Relaxed surfaces of HgMnTeO6 (Pna21)

Miller indices refer to the conventional cell with roughly a = 10.8 Å, b = 5.3 Å, c = 7.3 Å. A slab's termination, or an adsorbate's site, needn't be the most stable one. Unless it was free, the lattice is the bulk crystal's, which may come from another functional.

A (210) slab with H2O added as an adsorbate (2 H, 8 Hg, 8 Mn, 49 O and 8 Te atoms), relaxed in r2SCAN with the first 19 atoms held:
75
Lattice="7.2535 0 0 0 15.0871 0 0 0 21.2226" pbc="T T F"
O 1.654 7.117 5.403
O 5.498 6.521 5.623
O 3.256 4.787 5.785
O 0.377 4.783 5.931
O 5.466 3.354 6.046
Mn 3.546 6.62 6.068
Te 0.023 6.595 6.173
Hg 1.807 9.886 6.31
O 3.821 1.262 6.533
O 7.099 1.295 6.647
Mn 7.19 3.08 6.645
Te 3.668 3.151 6.629
O 3.658 8.482 6.598
O 0.431 11.527 6.62
O 7.038 8.494 6.735
O 1.809 2.754 6.796
O 3.238 11.711 6.784
Hg 1.802 0.376 7.501
Hg 5.519 0.225 7.685
O 5.448 12.285 8.004
O 0.213 6.465 8.076
O 3.333 6.458 8.083
O 6.874 3.495 8.353
O 3.984 3.588 8.408
O 1.765 8.779 8.441
Te 0.014 11.891 8.423
Mn 3.645 11.943 8.418
O 0.317 13.841 8.4
O 3.351 13.874 8.377
Te 3.614 8.352 8.573
Mn 7.217 8.359 8.58
O 5.432 7.81 8.825
O 4.06 10.136 8.949
O 1.865 11.591 8.997
Hg 5.408 5.502 9.06
O 6.842 10.094 9.059
O 0.416 1.026 9.739
O 3.222 1.064 9.673
Hg 1.785 5.678 9.678
O 5.483 14.659 9.776
O 1.808 3.357 9.896
Mn 3.59 2.804 10.148
Te 7.246 2.811 10.153
O 5.394 2.369 10.28
O 0.359 7.562 10.314
Mn 0.031 14.296 10.3
Te 3.625 14.344 10.285
O 3.253 7.635 10.361
O 3.939 12.419 10.354
O 6.985 12.39 10.357
O 6.952 4.698 10.633
O 3.843 4.686 10.655
O 1.802 13.993 10.713
Hg 5.426 10.746 11.185
Hg 1.869 11.231 11.303
O 5.44 8.375 11.902
O 3.412 2.659 11.993
O 3.481 9.859 12.014
O 6.893 14.565 11.954
O 0.047 2.675 12.121
Te 0.048 8.017 12.091
Mn 3.563 8.092 12.06
O 4.001 14.685 12.102
O 0.177 9.902 12.192
Hg 5.394 1.281 12.417
Te 3.657 4.57 12.561
Mn 7.188 4.541 12.655
O 1.846 7.822 12.675
O 4.002 6.377 12.8
O 6.902 6.372 12.935
H 2.575 13.414 13.017
O 1.879 4.622 13.116
H 1.061 13.28 13.069
O 1.872 12.777 13.241
O 5.288 4.031 13.32

A (210) slab with H2O added as an adsorbate (2 H, 8 Hg, 8 Mn, 49 O and 8 Te atoms), relaxed in r2SCAN with the first 19 atoms held:
75
Lattice="7.2535 0 0 0 15.0871 0 0 0 21.2226" pbc="T T F"
O 1.654 7.117 5.403
O 5.498 6.521 5.623
O 3.256 4.787 5.785
O 0.377 4.783 5.931
O 5.466 3.354 6.046
Mn 3.546 6.62 6.068
Te 0.023 6.595 6.173
Hg 1.807 9.886 6.31
O 3.821 1.262 6.533
O 7.099 1.295 6.647
Mn 7.19 3.08 6.645
Te 3.668 3.151 6.629
O 3.658 8.482 6.598
O 0.431 11.527 6.62
O 7.038 8.494 6.735
O 1.809 2.754 6.796
O 3.238 11.711 6.784
Hg 1.802 0.376 7.501
Hg 5.519 0.225 7.685
O 5.439 12.294 7.956
O 0.221 6.468 8.076
O 3.336 6.462 8.101
O 6.866 3.501 8.353
O 3.986 3.588 8.406
Te 7.246 11.908 8.403
Mn 3.665 11.967 8.41
O 0.327 13.84 8.388
O 3.345 13.872 8.385
O 1.766 8.792 8.455
Te 3.617 8.351 8.597
Mn 7.218 8.36 8.573
O 5.44 7.806 8.825
O 4.051 10.144 8.96
O 6.849 10.1 9.049
O 1.856 11.609 8.957
Hg 5.411 5.503 9.066
O 3.216 1.057 9.658
Hg 1.803 5.695 9.701
O 0.419 1.022 9.752
O 5.482 14.644 9.76
O 1.802 3.362 9.882
Mn 3.582 2.789 10.128
Te 7.244 2.806 10.142
O 5.391 2.373 10.279
O 0.383 7.556 10.319
O 3.952 12.414 10.33
O 6.974 12.375 10.331
Mn 0.035 14.28 10.31
Te 3.617 14.338 10.311
O 3.251 7.704 10.404
O 6.949 4.695 10.646
O 3.837 4.672 10.65
O 1.807 13.965 10.76
Hg 1.884 10.893 11.007
Hg 5.44 10.789 11.197
O 5.453 8.337 11.821
O 6.855 14.536 11.94
O 3.384 2.631 11.972
O 3.507 9.911 12.034
O 0.046 2.676 12.119
Te 0.05 7.996 12.091
O 4.047 14.719 12.1
Mn 3.612 8.121 12.155
O 0.174 9.888 12.196
Hg 5.426 1.27 12.411
Te 3.641 4.508 12.548
Mn 7.179 4.522 12.647
O 1.836 7.848 12.721
O 4.002 6.307 12.804
O 6.905 6.367 12.964
O 1.876 4.598 13.144
O 5.271 3.984 13.325
O 3.973 8.39 14.193
H 4.054 7.433 14.367
H 3.094 8.639 14.509

A (210) slab with H2O added as an adsorbate (2 H, 8 Hg, 8 Mn, 49 O and 8 Te atoms), relaxed in r2SCAN with the first 19 atoms held:
75
Lattice="7.2535 0 0 0 15.0871 0 0 0 21.2226" pbc="T T F"
O 1.654 7.117 5.403
O 5.498 6.521 5.623
O 3.256 4.787 5.785
O 0.377 4.783 5.931
O 5.466 3.354 6.046
Mn 3.546 6.62 6.068
Te 0.023 6.595 6.173
Hg 1.807 9.886 6.31
O 3.821 1.262 6.533
O 7.099 1.295 6.647
Mn 7.19 3.08 6.645
Te 3.668 3.151 6.629
O 3.658 8.482 6.598
O 0.431 11.527 6.62
O 7.038 8.494 6.735
O 1.809 2.754 6.796
O 3.238 11.711 6.784
Hg 1.802 0.376 7.501
Hg 5.519 0.225 7.685
O 5.437 12.298 7.955
O 0.224 6.467 8.076
O 3.351 6.464 8.09
O 3.349 13.902 8.335
O 4.037 3.542 8.422
O 6.865 3.458 8.38
O 1.787 8.793 8.436
Te 7.253 11.911 8.402
Mn 3.679 11.955 8.377
O 0.283 13.851 8.372
Te 3.641 8.366 8.567
Mn 7.234 8.37 8.578
O 5.453 7.809 8.821
O 4.068 10.158 8.935
Hg 5.426 5.47 9.023
O 6.856 10.104 9.042
O 1.86 11.62 8.95
Hg 1.819 5.623 9.586
O 0.423 1.016 9.783
O 3.223 1.067 9.778
O 1.845 3.344 9.846
O 5.448 14.67 9.799
Te 0.02 2.805 10.211
Mn 3.642 2.812 10.233
O 0.415 7.613 10.306
O 3.937 12.41 10.277
O 6.944 12.376 10.324
Mn 0.011 14.294 10.322
Te 3.582 14.318 10.253
O 3.29 7.71 10.362
O 5.443 2.398 10.521
O 6.986 4.747 10.631
O 3.88 4.71 10.668
O 1.769 13.916 10.667
Hg 1.943 11.001 11.045
Hg 5.471 10.85 11.237
O 5.532 8.495 11.909
O 6.87 14.536 11.934
O 3.41 2.759 12.07
O 0.368 2.867 12.123
Te 0.14 8.107 12.073
Mn 3.658 8.152 12.051
O 3.565 9.945 12.057
O 3.849 14.438 12.118
O 0.291 9.986 12.217
Mn 0.207 4.699 12.545
Te 3.736 4.648 12.588
O 4.115 6.464 12.731
O 1.943 7.898 12.656
Hg 4.999 0.769 12.894
O 7.013 6.475 12.915
O 2.017 4.779 13.301
H 6.95 2.113 13.427
O 5.325 4.218 13.448
H 5.718 2.892 13.949
O 6.192 1.978 14.068

A (210) slab (8 Hg, 8 Mn, 48 O and 8 Te atoms), relaxed in r2SCAN with the first 19 atoms held:
72
Lattice="7.2535 0 0 0 15.0871 0 0 0 21.2226" pbc="T T F"
O 1.654 7.117 5.403
O 5.498 6.521 5.623
O 3.256 4.787 5.785
O 0.377 4.783 5.931
O 5.466 3.354 6.046
Mn 3.546 6.62 6.068
Te 0.023 6.595 6.173
Hg 1.807 9.886 6.31
O 3.821 1.262 6.533
O 7.099 1.295 6.647
Mn 7.19 3.08 6.645
Te 3.668 3.151 6.629
O 3.658 8.482 6.598
O 0.431 11.527 6.62
O 7.038 8.494 6.735
O 1.809 2.754 6.796
O 3.238 11.711 6.784
Hg 1.802 0.376 7.501
Hg 5.519 0.225 7.685
O 5.439 12.289 7.959
O 0.217 6.467 8.076
O 3.331 6.463 8.09
O 6.876 3.496 8.353
O 3.981 3.59 8.407
Te 7.249 11.905 8.408
Mn 3.665 11.967 8.413
O 0.331 13.837 8.388
O 3.345 13.87 8.392
O 1.769 8.788 8.46
Te 3.621 8.353 8.574
Mn 7.217 8.361 8.578
O 5.435 7.804 8.825
O 4.051 10.138 8.968
O 1.859 11.604 8.966
Hg 5.411 5.491 9.058
O 6.847 10.097 9.05
O 3.217 1.06 9.676
Hg 1.785 5.669 9.674
O 0.421 1.019 9.755
O 5.483 14.64 9.759
O 1.806 3.354 9.898
Mn 3.587 2.796 10.148
Te 7.245 2.803 10.151
O 5.393 2.37 10.274
O 0.354 7.564 10.318
O 3.958 12.407 10.337
O 6.972 12.374 10.332
Mn 0.036 14.277 10.311
Te 3.62 14.338 10.318
O 3.254 7.662 10.373
O 6.953 4.694 10.637
O 3.84 4.688 10.652
O 1.81 13.958 10.767
Hg 1.899 10.92 11.035
Hg 5.43 10.781 11.23
O 5.441 8.403 11.933
O 6.856 14.532 11.94
O 3.406 2.661 11.989
O 0.037 2.674 12.127
Te 0.046 8.003 12.098
Mn 3.569 8.073 12.081
O 3.477 9.859 12.081
O 4.057 14.717 12.105
O 0.2 9.892 12.192
Hg 5.426 1.277 12.423
Te 3.651 4.559 12.556
Mn 7.178 4.534 12.655
O 1.844 7.796 12.679
O 4.01 6.37 12.795
O 6.885 6.366 12.938
O 1.876 4.634 13.113
O 5.28 4.032 13.324

A (210) slab with NH3 added as an adsorbate (3 H, 8 Hg, 8 Mn, 1 N, 48 O and 8 Te atoms), relaxed in r2SCAN with the first 19 atoms held:
76
Lattice="7.2535 0 0 0 15.0871 0 0 0 21.2226" pbc="T T F"
O 1.654 7.117 5.403
O 5.498 6.521 5.623
O 3.256 4.787 5.785
O 0.377 4.783 5.931
O 5.466 3.354 6.046
Mn 3.546 6.62 6.068
Te 0.023 6.595 6.173
Hg 1.807 9.886 6.31
O 3.821 1.262 6.533
O 7.099 1.295 6.647
Mn 7.19 3.08 6.645
Te 3.668 3.151 6.629
O 3.658 8.482 6.598
O 0.431 11.527 6.62
O 7.038 8.494 6.735
O 1.809 2.754 6.796
O 3.238 11.711 6.784
Hg 1.802 0.376 7.501
Hg 5.519 0.225 7.685
O 5.457 12.327 7.967
O 0.213 6.464 8.077
O 3.334 6.457 8.093
O 6.841 3.496 8.351
O 3.993 3.581 8.412
Te 7.235 11.885 8.388
Mn 3.662 11.954 8.372
O 0.328 13.871 8.411
O 3.39 13.905 8.4
O 1.761 8.781 8.486
Te 3.618 8.356 8.566
Mn 7.21 8.356 8.578
O 5.432 7.803 8.83
O 4.028 10.137 8.993
O 1.835 11.648 8.987
Hg 5.397 5.508 9.078
O 6.835 10.092 9.077
O 3.237 1.065 9.689
Hg 1.783 5.705 9.682
O 0.45 1.047 9.752
O 1.794 3.372 9.845
O 5.518 14.724 9.875
Mn 3.558 2.804 10.128
Te 7.236 2.821 10.136
Mn 0.066 14.276 10.224
O 5.383 2.422 10.341
O 0.332 7.55 10.33
O 6.972 12.435 10.328
Te 3.667 14.317 10.309
O 3.26 7.655 10.38
O 3.987 12.421 10.407
O 3.807 4.696 10.67
O 6.947 4.695 10.652
O 1.821 14.002 10.755
Hg 1.944 10.806 10.932
Hg 5.432 10.764 11.192
O 3.293 2.66 11.977
O 5.427 8.402 11.961
O 0.11 2.659 12.106
Te 0.035 7.998 12.109
Mn 3.559 8.055 12.095
O 3.443 9.829 12.114
O 3.92 14.755 12.132
O 0.205 9.885 12.182
H 1.77 14.806 12.24
O 7.047 14.761 12.157
Hg 5.27 1.356 12.438
H 0.986 1.201 12.641
Te 3.625 4.548 12.572
Mn 7.208 4.54 12.655
O 1.831 7.755 12.683
N 0.969 0.163 12.756
O 4.01 6.346 12.833
O 6.876 6.356 12.953
O 1.879 4.598 13.229
O 5.25 3.94 13.298
H 0.975 14.971 13.736
